Relaxed surfaces of Si42P6Zn6Cd (P-31m)

Miller indices refer to the conventional cell with roughly a = 6.7 Å, c = 30.2 Å. A slab's termination, or an adsorbate's site, needn't be the most stable one. Unless it was free, the lattice is the bulk crystal's, which may come from another functional.

A (21-32) slab (5 Cd, 30 P, 210 Si and 30 Zn atoms), relaxed in r2SCAN+rVV10 with the first 103 atoms held:
275
Lattice="17.8045 0 0 5.087 30.3782 0 0 0 25.2595" pbc="T T F"
Si 7.207 3.243 10.643
Zn 12.717 18.467 10.638
P 14.836 12.66 10.746
Zn 8.902 12.87 10.716
Si 14.413 28.094 10.711
Si 16.957 7.201 10.805
Si 20.348 27.333 10.822
Si 5.087 6.439 10.916
Si 4.663 21.807 10.89
Si 7.207 0.913 10.984
Si 10.598 21.033 11.004
Si 13.141 0.152 11.096
Si 14.837 10.41 11.077
Si 2.967 9.637 11.19
Si 20.348 25.003 11.164
Si 5.087 4.11 11.258
P 10.598 18.783 11.332
Si 8.479 24.242 11.276
Si 11.022 3.349 11.369
Zn 12.717 12.976 11.443
Zn 16.533 18.497 11.375
Si 18.228 28.2 11.437
Si 2.968 7.307 11.531
P 18.653 12.766 11.473
Si 6.359 27.439 11.549
Si 8.902 6.547 11.643
Si 8.478 21.913 11.617
Si 11.022 1.019 11.711
Si 14.413 21.14 11.73
Si 16.957 0.259 11.822
Si 18.652 10.516 11.803
Cd 16.533 15.828 11.767
Si 6.783 9.743 11.916
Si 6.359 25.109 11.89
Si 8.902 4.217 11.984
Si 12.293 24.349 12.002
Si 14.837 3.456 12.096
Zn 20.348 18.68 12.091
P 14.412 18.89 12.06
P 4.663 12.873 12.201
Zn 16.533 13.159 12.158
Si 22.044 28.307 12.164
Si 6.782 7.414 12.257
Si 12.294 22.019 12.343
Si 10.174 27.546 12.275
Si 14.837 1.126 12.437
Si 12.717 6.653 12.369
Si 2.967 0.365 12.549
Si 4.663 10.623 12.529
Si 18.228 21.246 12.457
Si 10.598 9.849 12.643
Si 10.174 25.217 12.617
Si 12.717 4.323 12.711
Si 16.109 24.455 12.728
Si 0.848 3.562 12.822
Zn 6.359 18.786 12.817
P 18.229 18.996 12.787
P 8.477 12.979 12.925
Zn 2.543 13.189 12.895
Si 8.054 28.413 12.89
Si 10.598 7.52 12.985
Si 13.989 27.652 13.002
Si 16.533 6.759 13.096
Si 16.109 22.126 13.07
Si 0.848 1.232 13.164
Si 4.239 21.353 13.183
Si 6.783 0.472 13.275
Si 8.478 10.729 13.256
Si 13.989 25.322 13.343
Si 16.533 4.429 13.437
Si 14.413 9.956 13.369
Si 4.663 3.669 13.549
P 4.239 19.102 13.512
Si 19.924 24.562 13.455
Zn 6.359 13.295 13.622
Zn 10.174 18.817 13.555
Si 11.87 28.52 13.617
Si 14.414 7.627 13.711
P 12.295 13.086 13.652
Si 17.804 27.759 13.728
Si 2.543 6.866 13.822
Si 19.924 22.232 13.796
Si 4.663 1.339 13.89
Cd 10.174 16.147 13.946
Si 8.054 21.459 13.91
Si 10.598 0.578 14.002
Si 12.293 10.836 13.983
Si 18.228 10.062 14.096
Si 17.804 25.429 14.07
Si 2.543 4.536 14.164
P 8.053 19.209 14.24
Si 5.934 24.668 14.182
Si 8.478 3.775 14.275
Zn 10.174 13.478 14.337
Zn 13.989 18.999 14.27
Si 15.685 28.626 14.343
Si 18.228 7.733 14.437
P 16.109 13.192 14.38
Si 6.359 6.973 14.549
Si 5.935 22.339 14.523
Si 21.62 27.866 14.455
Si 8.478 1.445 14.617
Si 11.87 21.566 14.636
Si 13.689 10.098 7.338
Si 21.241 22.837 7.531
Si 5.979 1.899 7.613
P 17.485 11.994 7.603
Si 5.24 26.771 7.702
Si 16.9 27.423 7.693
Si 7.827 5.892 7.781
Si 1.758 6.577 7.823
P 10.252 18.475 7.766
Si 7.188 21.196 7.877
Si 19.113 26.681 7.915
Si 9.713 0.215 8.012
Si 9.469 20.523 7.98
Si 11.109 24.137 8.019
Si 19.637 24.411 8.018
Si 13.687 2.964 8.136
Si 3.938 5.788 8.066
Zn 12.184 11.692 8.091
Si 4.422 3.507 8.165
P 12.498 18.638 8.241
Si 7.233 23.503 8.243
Si 16.978 29.698 8.152
Si 1.975 8.841 8.25
Zn 15.231 11.68 8.296
P 3.529 12.444 8.32
Si 5.074 24.449 8.347
Si 9.757 2.498 8.358
Si 7.635 3.537 8.381
Si 17.819 10.068 8.462
Si 21.06 27.719 8.509
Si 5.87 6.861 8.631
Si 13.004 20.748 8.558
Si 16.961 20.772 8.564
Zn 14.545 17.278 8.687
Si 6.898 30.242 8.676
Si 13.64 0.699 8.825
Si 11.072 21.944 8.765
Si 20.788 29.992 8.774
Si 5.697 9.159 8.851
Si 9.507 9.3 8.924
Si 3.651 10.289 8.945
Zn 18.753 18.306 8.962
P 16.547 18.493 9.027
Si 9.057 24.734 8.999
Si 11.635 3.694 9.051
P 7.353 12.482 9.076
Cd 4.416 15.066 9.102
Si 11.378 5.989 9.249
Zn 19.191 12.493 9.222
Si 8.781 27.03 9.215
Si 6.668 27.94 9.217
Si 9.288 6.968 9.325
Cd 14.689 14.767 9.273
Si 20.737 21.256 9.425
Si 14.957 21.629 9.449
Si 14.713 23.945 9.388
Si 5.504 0.268 9.53
Si 17.596 0.691 9.52
Zn 4.9 17.633 9.53
Si 12.679 27.187 9.512
Si 17.295 2.974 9.566
Si 13.208 9.528 9.605
Si 7.528 10.332 9.597
P 20.784 18.927 9.634
Si 15.218 6.173 9.686
Si 12.61 24.883 9.667
Si 15.159 3.848 9.753
Zn 8.962 18.4 9.781
P 11.053 12.526 9.949
Si 10.644 28.246 9.894
Zn 5.267 12.599 9.978
Si 18.521 23.962 9.962
Si 3.282 3.043 10.085
Si 13.184 7.204 10.068
Si 16.543 27.279 10.063
Si 1.29 6.392 10.162
Si 6.774 20.888 10.223
Si 18.534 21.645 10.178
Si 3.319 0.723 10.272
Si 9.319 0.056 10.364
Si 11.081 10.268 10.378
Si 16.92 9.508 10.512
P 6.783 18.592 10.499
Si 16.48 24.969 10.464
Si 1.247 4.076 10.556
Si 4.677 24.126 10.628
Si 14.51 0.647 14.701
Si 16.082 10.928 14.657
Si 4.283 10.147 14.801
Si 21.633 25.53 14.789
Si 6.365 4.631 14.898
Si 9.776 24.846 14.889
Si 12.289 3.904 14.962
Zn 17.771 19.157 15.1
P 11.831 19.319 15.053
Si 9.793 22.536 15.135
Si 19.487 28.717 15.063
Si 12.426 1.596 15.155
Si 4.237 7.82 15.171
Zn 13.981 13.382 15.179
P 19.844 13.379 15.16
Si 15.636 21.649 15.2
Si 2.24 11.148 15.343
Si 7.583 27.734 15.267
Si 10.085 6.892 15.388
Si 5.605 28.917 15.428
Si 0.401 0.853 15.488
Si 8.076 10.3 15.584
Si 13.513 24.849 15.641
Si 15.935 3.727 15.707
Si 10.146 4.468 15.744
Si 7.606 25.352 15.652
Si 8.04 7.954 15.8
Zn 3.92 19.659 15.804
P 5.727 13.496 15.89
P 15.595 19.497 15.868
Si 11.429 27.988 15.933
Si 14.086 7.141 16.027
Si 5.929 11.214 16.041
Zn 17.716 13.044 16.026
Zn 3.705 14.692 16.045
Si 13.579 22.512 16.003
Si 9.362 28.998 16.036
Si 11.956 8.035 16.142
Si 19.378 21.653 16.139
Si 4.025 0.909 16.171
Si 16.047 1.465 16.249
Si 13.962 4.818 16.274
Si 11.789 10.352 16.268
Cd 2.976 17.156 16.256
Si 11.424 25.659 16.335
Si 2.038 3.858 16.43
Si 17.769 4.891 16.404
Si 17.108 24.899 16.357
Zn 7.449 19.704 16.488
P 9.847 13.397 16.65
Si 15.103 27.985 16.624
Si 17.5 7.156 16.669
Zn 7.713 13.884 16.748
P 19.446 19.446 16.681
Si 17.216 22.556 16.728
Si 13.192 29.297 16.698
Si 5.529 22.227 16.819
Si 21.114 23.078 16.831
Si 8.081 1.254 16.932
Si 5.883 2.101 16.89
Si 15.806 10.246 16.923
Zn 10.647 19.878 16.882
Si 18.92 26.209 16.935
Si 3.801 5.212 17.043
Si 11.271 1.187 17.079
Si 1.97 1.609 17.083
Si 9.701 11.109 17.118
Si 21.086 25.347 17.084
Si 5.968 4.365 17.237
Si 13.737 11.294 17.212
Si 8.773 22.326 17.203
Si 15.058 25.702 17.187
Si 16.871 29.297 17.235
Si 1.666 8.125 17.283
Si 19.059 10.364 17.254
Zn 11.877 13.717 17.449
Si 19.06 28.486 17.398
Si 3.873 7.473 17.492
P 5.421 20.09 17.488
P 14.056 13.437 17.587
Zn 15.163 21.423 17.599
Si 7.144 23.923 17.634
Si 9.76 2.846 17.689
Si 15.563 8.017 17.658
P 17.362 11.617 17.88
P 8.99 20.417 18.261

A (21-32) slab (5 Cd, 30 P, 210 Si and 30 Zn atoms), relaxed in r2SCAN+rVV10 with the first 103 atoms held:
275
Lattice="17.8045 0 0 5.087 30.3782 0 0 0 25.2595" pbc="T T F"
Si 7.207 3.243 10.643
Zn 12.717 18.467 10.638
P 14.836 12.66 10.746
Zn 8.902 12.87 10.716
Si 14.413 28.094 10.711
Si 16.957 7.201 10.805
Si 20.348 27.333 10.822
Si 5.087 6.439 10.916
Si 4.663 21.807 10.89
Si 7.207 0.913 10.984
Si 10.598 21.033 11.004
Si 13.141 0.152 11.096
Si 14.837 10.41 11.077
Si 2.967 9.637 11.19
Si 20.348 25.003 11.164
Si 5.087 4.11 11.258
P 10.598 18.783 11.332
Si 8.479 24.242 11.276
Si 11.022 3.349 11.369
Zn 12.717 12.976 11.443
Zn 16.533 18.497 11.375
Si 18.228 28.2 11.437
Si 2.968 7.307 11.531
P 18.653 12.766 11.473
Si 6.359 27.439 11.549
Si 8.902 6.547 11.643
Si 8.478 21.913 11.617
Si 11.022 1.019 11.711
Si 14.413 21.14 11.73
Si 16.957 0.259 11.822
Si 18.652 10.516 11.803
Cd 16.533 15.828 11.767
Si 6.783 9.743 11.916
Si 6.359 25.109 11.89
Si 8.902 4.217 11.984
Si 12.293 24.349 12.002
Si 14.837 3.456 12.096
Zn 20.348 18.68 12.091
P 14.412 18.89 12.06
P 4.663 12.873 12.201
Zn 16.533 13.159 12.158
Si 22.044 28.307 12.164
Si 6.782 7.414 12.257
Si 12.294 22.019 12.343
Si 10.174 27.546 12.275
Si 14.837 1.126 12.437
Si 12.717 6.653 12.369
Si 2.967 0.365 12.549
Si 4.663 10.623 12.529
Si 18.228 21.246 12.457
Si 10.598 9.849 12.643
Si 10.174 25.217 12.617
Si 12.717 4.323 12.711
Si 16.109 24.455 12.728
Si 0.848 3.562 12.822
Zn 6.359 18.786 12.817
P 18.229 18.996 12.787
P 8.477 12.979 12.925
Zn 2.543 13.189 12.895
Si 8.054 28.413 12.89
Si 10.598 7.52 12.985
Si 13.989 27.652 13.002
Si 16.533 6.759 13.096
Si 16.109 22.126 13.07
Si 0.848 1.232 13.164
Si 4.239 21.353 13.183
Si 6.783 0.472 13.275
Si 8.478 10.729 13.256
Si 13.989 25.322 13.343
Si 16.533 4.429 13.437
Si 14.413 9.956 13.369
Si 4.663 3.669 13.549
P 4.239 19.102 13.512
Si 19.924 24.562 13.455
Zn 6.359 13.295 13.622
Zn 10.174 18.817 13.555
Si 11.87 28.52 13.617
Si 14.414 7.627 13.711
P 12.295 13.086 13.652
Si 17.804 27.759 13.728
Si 2.543 6.866 13.822
Si 19.924 22.232 13.796
Si 4.663 1.339 13.89
Cd 10.174 16.147 13.946
Si 8.054 21.459 13.91
Si 10.598 0.578 14.002
Si 12.293 10.836 13.983
Si 18.228 10.062 14.096
Si 17.804 25.429 14.07
Si 2.543 4.536 14.164
P 8.053 19.209 14.24
Si 5.934 24.668 14.182
Si 8.478 3.775 14.275
Zn 10.174 13.478 14.337
Zn 13.989 18.999 14.27
Si 15.685 28.626 14.343
Si 18.228 7.733 14.437
P 16.109 13.192 14.38
Si 6.359 6.973 14.549
Si 5.935 22.339 14.523
Si 21.62 27.866 14.455
Si 8.478 1.445 14.617
Si 11.87 21.566 14.636
Si 13.69 10.095 7.336
Si 21.241 22.83 7.528
Si 5.971 1.892 7.617
P 17.48 11.995 7.603
Si 5.229 26.767 7.727
Si 16.891 27.414 7.682
Si 7.81 5.88 7.761
Si 1.737 6.56 7.81
P 10.255 18.47 7.766
Si 7.187 21.19 7.878
Si 19.101 26.663 7.88
Si 9.705 0.204 8.013
Si 3.92 5.772 8.04
Si 9.469 20.518 7.981
Si 11.106 24.133 8.019
Si 19.631 24.404 8.004
Si 13.682 2.958 8.127
Si 4.403 3.495 8.15
Zn 12.205 11.703 8.095
Si 1.951 8.824 8.239
P 12.501 18.631 8.243
Si 7.235 23.496 8.244
Si 16.967 29.685 8.161
Zn 15.229 11.682 8.295
P 3.522 12.429 8.318
Si 5.076 24.44 8.344
Si 9.749 2.488 8.355
Si 7.628 3.529 8.376
Si 17.803 10.06 8.453
Si 21.038 27.709 8.509
Si 5.851 6.846 8.627
Si 13.003 20.744 8.556
Si 16.959 20.771 8.572
Zn 14.548 17.273 8.676
Si 6.894 30.243 8.652
Si 13.63 0.695 8.824
Si 5.676 9.148 8.802
Si 11.071 21.939 8.765
Si 20.771 29.983 8.764
Si 3.633 10.271 8.94
Si 11.629 3.686 9.05
Si 9.474 9.268 9.024
Zn 18.751 18.307 8.965
P 16.545 18.496 9.026
Si 9.056 24.734 8.999
P 7.352 12.481 9.072
Cd 4.414 15.062 9.092
Si 11.389 5.985 9.226
Zn 19.185 12.492 9.221
Si 8.781 27.03 9.19
Si 6.669 27.945 9.218
Si 9.279 6.928 9.321
Cd 14.706 14.766 9.271
Si 20.738 21.254 9.426
Si 14.953 21.632 9.446
Si 14.712 23.947 9.403
Si 5.494 0.269 9.537
Si 17.586 0.667 9.518
Zn 4.9 17.63 9.527
Si 12.671 27.186 9.524
Si 15.235 6.188 9.626
Si 13.214 9.516 9.601
Si 7.483 10.331 9.6
P 20.784 18.925 9.636
Si 17.261 2.94 9.686
Si 12.603 24.879 9.67
Si 15.138 3.863 9.754
Zn 8.962 18.399 9.781
P 11.054 12.524 9.946
Si 10.632 28.246 9.89
Zn 5.26 12.596 9.973
Si 18.524 23.964 9.957
Si 3.279 3.042 10.084
Si 13.192 7.192 10.064
Si 16.543 27.286 10.056
Si 1.288 6.402 10.154
Si 6.774 20.885 10.225
Si 18.535 21.648 10.178
Si 3.3 0.723 10.266
Si 9.317 0.055 10.366
Si 11.1 10.272 10.384
Si 16.92 9.508 10.513
P 6.783 18.588 10.5
Si 16.485 24.974 10.464
Si 1.25 4.085 10.572
Si 4.678 24.126 10.627
Si 14.406 0.574 14.673
Si 16.083 10.931 14.652
Si 4.274 10.142 14.799
Si 21.629 25.527 14.791
Si 6.365 4.634 14.894
Si 9.774 24.846 14.888
Si 12.359 3.953 14.98
Zn 17.775 19.164 15.102
P 11.831 19.319 15.053
Si 9.794 22.535 15.134
Si 19.486 28.657 15.103
Si 12.39 1.641 15.176
Si 4.237 7.814 15.176
Zn 13.981 13.38 15.183
P 19.841 13.381 15.157
Si 15.639 21.656 15.202
Si 2.233 11.147 15.343
Si 7.559 27.747 15.266
Si 10.08 6.891 15.389
Si 0.546 0.766 15.494
Si 16.214 1.667 15.572
Si 8.077 10.285 15.578
Si 13.521 24.847 15.644
Si 7.607 25.365 15.646
Si 5.539 28.822 15.64
Si 15.874 3.935 15.723
Si 10.176 4.464 15.717
Si 8.029 7.939 15.836
Zn 3.918 19.662 15.802
P 5.724 13.488 15.894
P 15.599 19.504 15.868
Si 11.425 28.004 15.928
Si 14.079 7.066 16.018
Si 5.933 11.208 16.017
Zn 17.714 13.046 16.027
Zn 3.701 14.688 16.047
Si 13.58 22.511 16.006
Si 11.973 8.023 16.11
Si 19.379 21.664 16.136
Si 9.343 28.983 16.069
Si 4.031 0.903 16.174
Si 11.791 10.341 16.269
Cd 2.978 17.156 16.265
Si 11.433 25.675 16.311
Si 2.059 3.864 16.428
Si 17.126 24.913 16.357
Si 17.799 4.912 16.488
Zn 7.451 19.708 16.486
Si 13.855 4.777 16.588
P 9.848 13.389 16.649
Si 15.109 28.006 16.622
Si 17.521 7.173 16.696
Zn 7.713 13.872 16.746
P 19.45 19.458 16.684
Si 17.22 22.567 16.731
Si 13.19 29.307 16.707
Si 5.525 22.233 16.818
Si 21.115 23.097 16.833
Si 8.08 1.263 16.935
Si 5.884 2.107 16.887
Si 15.806 10.252 16.914
Zn 10.648 19.876 16.884
Si 18.937 26.226 16.962
Si 11.269 1.197 17.114
Si 1.999 1.626 17.141
Si 3.816 5.229 17.062
Si 9.701 11.101 17.11
Si 21.107 25.366 17.1
Si 5.98 4.372 17.234
Si 13.737 11.295 17.202
Si 8.779 22.325 17.203
Si 15.073 25.719 17.173
Si 1.685 8.159 17.286
Si 19.08 10.394 17.285
Si 16.872 29.316 17.26
Si 19.062 28.502 17.442
Si 3.89 7.491 17.506
Zn 11.875 13.716 17.453
P 5.42 20.095 17.485
Si 15.55 8.02 17.617
P 14.052 13.438 17.59
Zn 15.169 21.426 17.602
Si 7.149 23.923 17.615
Si 9.754 2.867 17.676
P 17.354 11.625 17.881
P 8.99 20.416 18.262

A (20-23) slab (4 Cd, 24 P, 168 Si and 24 Zn atoms), relaxed in r2SCAN+rVV10 with the first 82 atoms held:
220
Lattice="6.7295 0 0 3.3647 62.6051 0 0 0 25.6091" pbc="T T F"
Si 3.365 33.949 10.8
Si 4.486 27.407 10.921
Si 5.608 61.98 10.86
Si 5.608 6.666 10.958
Si 5.607 20.865 11.041
Si 7.851 34.687 11.014
Si 6.729 55.439 10.981
Si 6.729 0.113 11.075
Si 2.243 28.145 11.135
Si 7.851 48.886 11.098
Si 4.486 56.177 11.196
Zn 6.729 14.925 11.337
Si 3.365 21.605 11.256
Si 5.608 49.636 11.316
P 4.487 15.128 11.397
Cd 6.729 43.292 11.494
P 5.607 8.85 11.592
Si 6.729 2.374 11.733
Zn 3.365 9.054 11.652
Si 7.851 36.947 11.672
Si 2.243 30.407 11.793
Si 4.487 3.113 11.947
Si 3.365 23.865 11.914
Si 5.608 37.698 11.89
Si 4.486 58.438 11.853
Si 4.486 17.312 12.031
Si 6.729 31.145 12.008
Si 5.608 51.897 11.974
Si 7.851 24.603 12.128
Si 8.973 59.177 12.068
Si 2.243 18.063 12.249
Zn 6.729 45.882 12.248
Si 3.365 52.635 12.189
P 4.485 46.16 12.328
P 5.607 39.881 12.527
Si 4.486 5.374 12.605
Zn 3.365 40.085 12.585
Si 6.729 33.406 12.665
Si 8.973 61.438 12.726
Si 2.243 6.124 12.823
Si 7.851 26.865 12.786
Si 3.365 54.896 12.846
Si 2.243 20.323 12.906
Si 4.486 34.144 12.881
Si 6.729 62.176 12.94
Si 5.608 27.603 13.001
Si 4.486 48.343 12.964
Si 6.729 21.061 13.121
Si 7.851 55.635 13.061
Zn 3.365 14.382 13.202
Si 8.973 49.094 13.182
P 1.122 14.586 13.26
P 2.244 8.308 13.458
Zn 6.729 8.585 13.539
Si 4.486 36.405 13.538
Si 3.365 1.832 13.598
Si 5.608 29.864 13.658
Si 7.851 57.896 13.719
Si 1.121 2.571 13.812
Si 6.729 23.322 13.779
Si 2.243 37.155 13.756
Si 8.972 51.354 13.839
Si 1.122 16.77 13.896
Si 3.365 30.602 13.873
Si 5.608 58.634 13.933
Si 4.486 24.061 13.994
Si 5.608 17.52 14.114
Zn 3.365 45.414 14.135
Si 6.729 52.093 14.054
P 7.852 45.617 14.195
Cd 6.729 11.176 14.292
P 2.243 39.339 14.39
Si 1.122 4.831 14.47
Si 3.365 32.863 14.531
Zn 6.729 39.542 14.45
Si 5.608 60.895 14.591
Si 5.608 5.581 14.688
Si 4.486 26.322 14.651
Si 7.851 33.602 14.745
Si 6.729 54.354 14.712
Si 5.608 19.78 14.772
Si 3.365 61.634 14.806
P 4.451 16.863 7.279
Si 4.308 27.543 7.305
Si 6.51 55.715 7.378
P 5.75 7.935 7.55
Si 5.303 21.114 7.605
Si 0.841 0.902 7.72
Si 2.061 35.326 7.683
Si 7.616 49.571 7.722
Si 2.462 31.386 7.881
Si 4.684 59.523 7.944
Si 4.567 4.011 8.008
Zn 6.451 16.326 8.041
Si 3.714 22.724 8.022
Si 2.652 29.001 8.029
Si 5.981 51.081 8.065
Si 4.845 57.152 8.104
Zn 4.14 9.352 8.208
Si 3.508 25.182 8.154
Si 7.982 37.42 8.21
Si 5.692 53.455 8.217
P 5.979 40.759 8.263
P 4.362 47.523 8.268
Si 4.391 18.862 8.384
Si 2.09 19.269 8.401
Si 6.595 2.873 8.452
Si 6.012 38.564 8.513
Zn 6.609 47.512 8.633
Si 7.108 32.042 8.731
Si 4.704 6.318 8.767
Si 9.311 60.174 8.777
Si 8.086 25.601 8.876
Si 6.82 34.386 8.872
Si 3.529 53.765 8.886
Si 9.01 62.522 8.918
Si 3.158 0.691 9.123
Si 7.714 27.855 9.117
Si 4.318 35.189 9.053
Si 2.148 21.455 9.216
Si 5.47 28.553 9.176
Zn 3.961 40.771 9.202
Si 4.496 49.559 9.193
Si 3.188 55.992 9.18
Zn 3.61 15.86 9.26
Si 6.625 22.067 9.325
Si 7.684 56.651 9.262
Si 2.578 7.082 9.439
Cd 5.381 11.724 9.362
Zn 6.659 8.986 9.463
P 1.27 15.75 9.544
Si 8.982 50.219 9.473
P 2.29 9.28 9.55
Si 3.48 2.918 9.832
Si 4.517 37.388 9.827
Si 5.523 30.829 9.912
Si 7.759 58.913 9.976
Si 1.25 3.636 10.125
Si 1.152 17.972 10.144
Si 6.624 24.284 10.072
Si 3.313 31.681 10.106
Si 2.319 38.259 10.073
Zn 3.482 46.711 10.236
Si 8.91 52.408 10.164
Si 5.55 59.733 10.171
Si 4.459 25.168 10.323
Si 5.605 18.635 10.413
P 7.88 46.72 10.411
Si 6.704 53.195 10.367
P 2.248 40.467 10.607
Zn 6.636 40.656 10.553
Si 1.114 5.874 10.755
Si 2.247 27.015 14.846
Si 7.847 47.818 14.76
Si 4.504 55.105 14.897
Si 3.401 20.603 15.007
Si 5.641 48.659 15.053
Zn 6.761 13.873 15.241
P 4.452 14.304 15.311
P 5.582 7.762 15.361
Si 2.121 29.258 15.438
Si 7.816 35.855 15.428
Si 6.787 1.273 15.504
Zn 3.266 7.869 15.53
Si 4.366 57.332 15.521
Si 4.541 2.013 15.658
Si 3.495 22.854 15.718
Si 5.545 36.587 15.659
Si 6.631 29.948 15.771
Si 5.744 50.913 15.795
Si 8.863 58.003 15.839
Si 4.542 16.528 15.905
Si 2.285 17.24 15.945
Si 7.925 23.373 15.881
Si 3.464 51.505 15.909
Si 7.523 25.636 16.037
Si 3.037 53.756 16.077
P 4.461 45.232 16.206
Si 4.514 4.245 16.324
P 5.543 38.806 16.265
Zn 6.803 45.465 16.326
Zn 3.242 38.913 16.439
Cd 8.171 42.805 16.412
Si 6.937 32.191 16.466
Si 4.311 47.464 16.546
Si 9.199 60.243 16.536
Si 2.317 5.083 16.558
Si 2.177 19.44 16.605
Si 4.511 32.978 16.639
Zn 2.706 13.998 16.676
Si 6.74 60.964 16.745
Si 5.449 26.178 16.812
Si 3.051 0.674 16.852
Si 6.606 19.797 16.884
Si 8.778 48.091 16.93
Si 7.691 54.264 16.875
Si 6.234 22.22 17.036
Zn 6.878 7.072 17.142
Si 3.539 29.976 17.108
Si 8.504 50.465 17.098
Si 2.627 36.216 17.175
Si 5.766 58.053 17.208
Si 7.388 16.224 17.258
Si 4.681 35.22 17.406
Si 0.857 3.525 17.536
P 2.395 7.106 17.504
Si 5.489 28.685 17.49
P 7.388 14.034 17.555
Si 4.639 23.819 17.601
Zn 2.651 45.202 17.589
Si 7.716 56.758 17.568
Si 0.964 1.208 17.727
Zn 7.189 38.375 17.69
Si 6.846 51.961 17.689
Si 5.641 17.645 17.833
Si 2.612 31.962 17.855
Si 5.924 4.988 18.004
Si 4.791 60.027 17.962
P 7.708 46.568 18.222
P 2.497 38.002 18.473
